Relaxed structures: Fm-3m CaS(100) on P-4m2 Si3Ge(112) [diamond structure (110)]

8 cells of CaS(100) on 3 of Si3Ge(112), with [011] along [11-1]; the film is strained by +2.1% and −3.5% in the plane and +0.4% along its normal. The learned potential PET-MAD placed the film on the substrate, for up to three pairs of terminations. DFT then relaxed up to 6 Å on each side of the interface, with the rest of the substrate held and the rest of the film rigid, and the same atoms of each slab alone.

The interface (56 Ca, 36 Ge, 12 H, 56 S and 108 Si atoms), relaxed in r2SCAN+rVV10:
268
Lattice="0 7.7543 0 -16.4109 0 0 0 0 56" pbc="T T F"
H -12.831 1.839 6.74
H -7.36 1.839 6.74
H -1.89 1.839 6.74
H -15.883 3.796 6.725
H -10.412 3.796 6.725
H -4.942 3.796 6.725
H -12.786 5.804 6.709
H -7.316 5.804 6.709
H -1.846 5.804 6.709
H -15.926 7.722 6.752
H -10.456 7.722 6.752
H -4.986 7.722 6.752
Si -15.004 3.798 7.933
Si -9.533 3.798 7.933
Si -4.063 3.798 7.933
Ge -13.694 5.775 7.95
Ge -8.224 5.775 7.95
Ge -2.754 5.775 7.95
Si -13.688 1.865 7.966
Si -8.218 1.865 7.966
Si -2.747 1.865 7.966
Si -15.058 7.719 7.969
Si -9.588 7.719 7.969
Si -4.117 7.719 7.969
Si -12.296 1.853 9.853
Si -6.826 1.853 9.853
Si -1.355 1.853 9.853
Ge -16.405 3.818 9.861
Ge -10.935 3.818 9.861
Ge -5.465 3.818 9.861
Si -12.314 5.774 9.888
Si -6.844 5.774 9.888
Si -1.374 5.774 9.888
Si -10.944 7.686 9.881
Si -5.474 7.686 9.881
Si -0.004 7.686 9.881
Ge -13.676 1.874 11.805
Ge -8.206 1.874 11.805
Ge -2.736 1.874 11.805
Si -15.045 3.836 11.828
Si -9.575 3.836 11.828
Si -4.105 3.836 11.828
Si -13.674 5.747 11.809
Si -8.204 5.747 11.809
Si -2.733 5.747 11.809
Si -15.037 7.663 11.785
Si -9.567 7.663 11.785
Si -4.096 7.663 11.785
Si -10.941 3.805 13.742
Si -5.47 3.805 13.742
Si 0 3.805 13.742
Si -12.308 5.724 13.722
Si -6.838 5.724 13.722
Si -1.368 5.724 13.722
Ge -10.941 7.682 13.742
Ge -5.47 7.682 13.742
Ge 0 7.682 13.742
Si -12.308 1.885 13.761
Si -6.838 1.885 13.761
Si -1.368 1.885 13.761
Si -13.676 1.875 15.68
Si -8.205 1.875 15.68
Si -2.735 1.875 15.68
Si -15.043 3.794 15.661
Si -9.573 3.794 15.661
Si -4.103 3.794 15.661
Ge -13.676 5.752 15.68
Ge -8.205 5.752 15.68
Ge -2.735 5.752 15.68
Si -15.043 7.71 15.699
Si -9.573 7.71 15.699
Si -4.103 7.71 15.699
Si -12.308 1.865 17.599
Si -6.838 1.865 17.599
Si -1.368 1.865 17.599
Ge -10.941 3.823 17.619
Ge -5.47 3.823 17.619
Ge 0 3.823 17.619
Si -12.308 5.781 17.638
Si -6.838 5.781 17.638
Si -1.368 5.781 17.638
Si -10.941 7.7 17.619
Si -5.47 7.7 17.619
Si 0 7.7 17.619
Si -15.043 7.69 19.538
Si -9.573 7.69 19.538
Si -4.103 7.69 19.538
Ge -13.676 1.893 19.557
Ge -8.205 1.893 19.557
Ge -2.735 1.893 19.557
Si -15.043 3.851 19.576
Si -9.573 3.851 19.576
Si -4.103 3.851 19.576
Si -13.676 5.77 19.557
Si -8.205 5.77 19.557
Si -2.735 5.77 19.557
Si -12.308 1.922 21.515
Si -6.838 1.922 21.515
Si -1.368 1.922 21.515
Si -10.941 3.841 21.496
Si -5.47 3.841 21.496
Si 0 3.841 21.496
Si -12.308 5.76 21.477
Si -6.838 5.76 21.477
Si -1.368 5.76 21.477
Ge -10.941 7.718 21.496
Ge -5.47 7.718 21.496
Ge 0 7.718 21.496
Si -13.676 1.911 23.434
Si -8.205 1.911 23.434
Si -2.735 1.911 23.434
Si -15.043 3.831 23.415
Si -9.573 3.831 23.415
Si -4.103 3.831 23.415
Ge -13.676 5.789 23.434
Ge -8.205 5.789 23.434
Ge -2.735 5.789 23.434
Si -15.043 7.746 23.454
Si -9.573 7.746 23.454
Si -4.103 7.746 23.454
Si -12.281 1.893 25.338
Ge -5.521 3.84 25.328
Si -5.529 7.729 25.323
Si -6.895 1.889 25.419
Si -1.365 1.892 25.374
Ge -16.385 3.831 25.38
Ge -10.899 3.846 25.399
Si -12.291 5.799 25.388
Si -1.33 5.799 25.39
Si -16.401 7.737 25.37
Si -10.918 7.723 25.388
Si -6.883 5.803 25.459
Si -4.121 3.849 27.219
Si -2.838 5.792 27.224
Si -4.139 7.719 27.171
Ge -13.688 1.902 27.306
Ge -2.778 1.897 27.314
Si -13.727 5.794 27.292
Si -15.077 7.716 27.312
Si -9.575 7.704 27.326
Si -15.056 3.858 27.37
Si -9.545 3.865 27.38
Ge -8.165 1.896 27.527
Si -8.192 5.795 27.497
Si -1.118 5.784 28.749
Si -11.889 1.907 28.801
Si -11.961 5.778 28.782
Si -1.384 1.899 29.248
Si -5.262 3.878 29.205
Ge -5.187 7.68 29.245
Si -0.006 3.833 29.268
Si -6.599 5.779 29.319
Ge -16.308 7.727 29.346
Si -6.506 1.907 29.36
Si -10.782 3.866 29.419
Ge -10.726 7.695 29.492
S -2.388 1.915 31.38
S -6.926 5.78 31.645
S -6.887 1.912 31.661
Ca -9.011 3.849 32.011
Ca -4.502 3.886 31.964
Ca -4.495 7.697 31.998
Ca -8.993 7.72 32.057
Ca -0.381 3.894 32.183
S -2.523 5.79 32.194
Ca -0.384 7.685 32.207
S -14.856 1.913 32.303
Ca -12.88 3.844 32.256
S -14.821 5.784 32.344
Ca -12.887 7.728 32.252
S -10.897 1.905 32.375
S -10.902 5.787 32.384
S -4.669 3.816 34.866
S -4.669 7.753 34.876
Ca -14.886 1.909 35.044
Ca -6.734 1.911 34.993
S -8.7 3.849 34.97
S -0.59 3.825 35.04
Ca -6.723 5.78 34.993
Ca -2.585 5.782 34.969
S -8.696 7.719 34.975
S -0.591 7.745 35.044
Ca -10.816 1.908 35.065
Ca -2.577 1.91 35.096
S -12.855 3.844 35.108
Ca -14.885 5.783 35.063
Ca -10.819 5.783 35.066
S -12.856 7.725 35.106
S -14.909 1.907 37.866
S -10.806 1.907 37.866
S -6.703 1.907 37.866
S -2.6 1.907 37.866
Ca -12.857 3.846 37.866
Ca -8.754 3.846 37.866
Ca -4.652 3.846 37.866
Ca -0.549 3.846 37.866
S -14.909 5.784 37.866
S -10.806 5.784 37.866
S -6.703 5.784 37.866
S -2.6 5.784 37.866
Ca -12.857 7.723 37.866
Ca -8.754 7.723 37.866
Ca -4.652 7.723 37.866
Ca -0.549 7.723 37.866
Ca -14.909 1.907 40.721
Ca -10.806 1.907 40.721
Ca -6.703 1.907 40.721
Ca -2.6 1.907 40.721
S -12.857 3.846 40.721
S -8.754 3.846 40.721
S -4.652 3.846 40.721
S -0.549 3.846 40.721
Ca -14.909 5.784 40.721
Ca -10.806 5.784 40.721
Ca -6.703 5.784 40.721
Ca -2.6 5.784 40.721
S -12.857 7.723 40.721
S -8.754 7.723 40.721
S -4.652 7.723 40.721
S -0.549 7.723 40.721
S -14.909 1.907 43.576
S -10.806 1.907 43.576
S -6.703 1.907 43.576
S -2.6 1.907 43.576
Ca -12.857 3.846 43.576
Ca -8.754 3.846 43.576
Ca -4.652 3.846 43.576
Ca -0.549 3.846 43.576
S -14.909 5.784 43.576
S -10.806 5.784 43.576
S -6.703 5.784 43.576
S -2.6 5.784 43.576
Ca -12.857 7.723 43.576
Ca -8.754 7.723 43.576
Ca -4.652 7.723 43.576
Ca -0.549 7.723 43.576
Ca -14.908 1.907 46.438
Ca -10.805 1.907 46.438
Ca -6.702 1.907 46.438
Ca -2.6 1.907 46.438
S -12.858 3.846 46.402
S -8.755 3.846 46.402
S -4.652 3.846 46.402
S -0.55 3.846 46.402
Ca -14.908 5.784 46.438
Ca -10.805 5.784 46.438
Ca -6.702 5.784 46.438
Ca -2.6 5.784 46.438
S -12.858 7.723 46.402
S -8.755 7.723 46.402
S -4.652 7.723 46.402
S -0.55 7.723 46.402
Ca -12.855 3.844 49.201
Ca -8.753 3.844 49.201
Ca -4.65 3.844 49.201
Ca -0.547 3.844 49.201
Ca -12.855 7.721 49.201
Ca -8.753 7.721 49.201
Ca -4.65 7.721 49.201
Ca -0.547 7.721 49.201
S -14.907 1.906 49.284
S -10.804 1.906 49.284
S -6.701 1.906 49.284
S -2.599 1.906 49.284
S -14.907 5.783 49.284
S -10.804 5.783 49.284
S -6.701 5.783 49.284
S -2.599 5.783 49.284

The strained slab of Fm-3m CaS(100) alone (56 Ca and 56 S atoms), relaxed in r2SCAN+rVV10:
112
Lattice="0 7.7543 0 -16.4109 0 0 0 0 30.24" pbc="T T F"
S -14.919 1.9 6.555
S -10.816 1.9 6.555
S -6.714 1.9 6.555
S -2.611 1.9 6.555
Ca -12.868 3.838 6.649
Ca -8.765 3.838 6.649
Ca -4.662 3.838 6.649
Ca -0.559 3.838 6.649
S -14.919 5.777 6.555
S -10.816 5.777 6.555
S -6.714 5.777 6.555
S -2.611 5.777 6.555
Ca -12.868 7.715 6.649
Ca -8.765 7.715 6.649
Ca -4.662 7.715 6.649
Ca -0.559 7.715 6.649
Ca -14.919 1.9 9.41
Ca -10.817 1.9 9.41
Ca -6.714 1.9 9.41
Ca -2.611 1.9 9.41
S -12.868 3.839 9.432
S -8.765 3.839 9.432
S -4.663 3.839 9.432
S -0.56 3.839 9.432
Ca -14.919 5.777 9.41
Ca -10.817 5.777 9.41
Ca -6.714 5.777 9.41
Ca -2.611 5.777 9.41
S -12.868 7.716 9.432
S -8.765 7.716 9.432
S -4.663 7.716 9.432
S -0.56 7.716 9.432
S -14.919 1.901 12.265
S -10.817 1.901 12.265
S -6.714 1.901 12.265
S -2.611 1.901 12.265
Ca -12.868 3.84 12.265
Ca -8.765 3.84 12.265
Ca -4.663 3.84 12.265
Ca -0.56 3.84 12.265
S -14.919 5.778 12.265
S -10.817 5.778 12.265
S -6.714 5.778 12.265
S -2.611 5.778 12.265
Ca -12.868 7.717 12.265
Ca -8.765 7.717 12.265
Ca -4.663 7.717 12.265
Ca -0.56 7.717 12.265
Ca -14.919 1.901 15.12
Ca -10.817 1.901 15.12
Ca -6.714 1.901 15.12
Ca -2.611 1.901 15.12
S -12.868 3.84 15.12
S -8.765 3.84 15.12
S -4.663 3.84 15.12
S -0.56 3.84 15.12
Ca -14.919 5.778 15.12
Ca -10.817 5.778 15.12
Ca -6.714 5.778 15.12
Ca -2.611 5.778 15.12
S -12.868 7.717 15.12
S -8.765 7.717 15.12
S -4.663 7.717 15.12
S -0.56 7.717 15.12
S -14.919 1.901 17.975
S -10.817 1.901 17.975
S -6.714 1.901 17.975
S -2.611 1.901 17.975
Ca -12.868 3.84 17.975
Ca -8.765 3.84 17.975
Ca -4.663 3.84 17.975
Ca -0.56 3.84 17.975
S -14.919 5.778 17.975
S -10.817 5.778 17.975
S -6.714 5.778 17.975
S -2.611 5.778 17.975
Ca -12.868 7.717 17.975
Ca -8.765 7.717 17.975
Ca -4.663 7.717 17.975
Ca -0.56 7.717 17.975
Ca -14.919 1.901 20.837
Ca -10.816 1.901 20.837
Ca -6.713 1.901 20.837
Ca -2.611 1.901 20.837
S -12.869 3.84 20.801
S -8.766 3.84 20.801
S -4.663 3.84 20.801
S -0.56 3.84 20.801
Ca -14.919 5.778 20.837
Ca -10.816 5.778 20.837
Ca -6.713 5.778 20.837
Ca -2.611 5.778 20.837
S -12.869 7.717 20.801
S -8.766 7.717 20.801
S -4.663 7.717 20.801
S -0.56 7.717 20.801
Ca -12.866 3.838 23.6
Ca -8.764 3.838 23.6
Ca -4.661 3.838 23.6
Ca -0.558 3.838 23.6
Ca -12.866 7.715 23.6
Ca -8.764 7.715 23.6
Ca -4.661 7.715 23.6
Ca -0.558 7.715 23.6
S -14.918 1.9 23.683
S -10.815 1.9 23.683
S -6.712 1.9 23.683
S -2.609 1.9 23.683
S -14.918 5.777 23.683
S -10.815 5.777 23.683
S -6.712 5.777 23.683
S -2.609 5.777 23.683
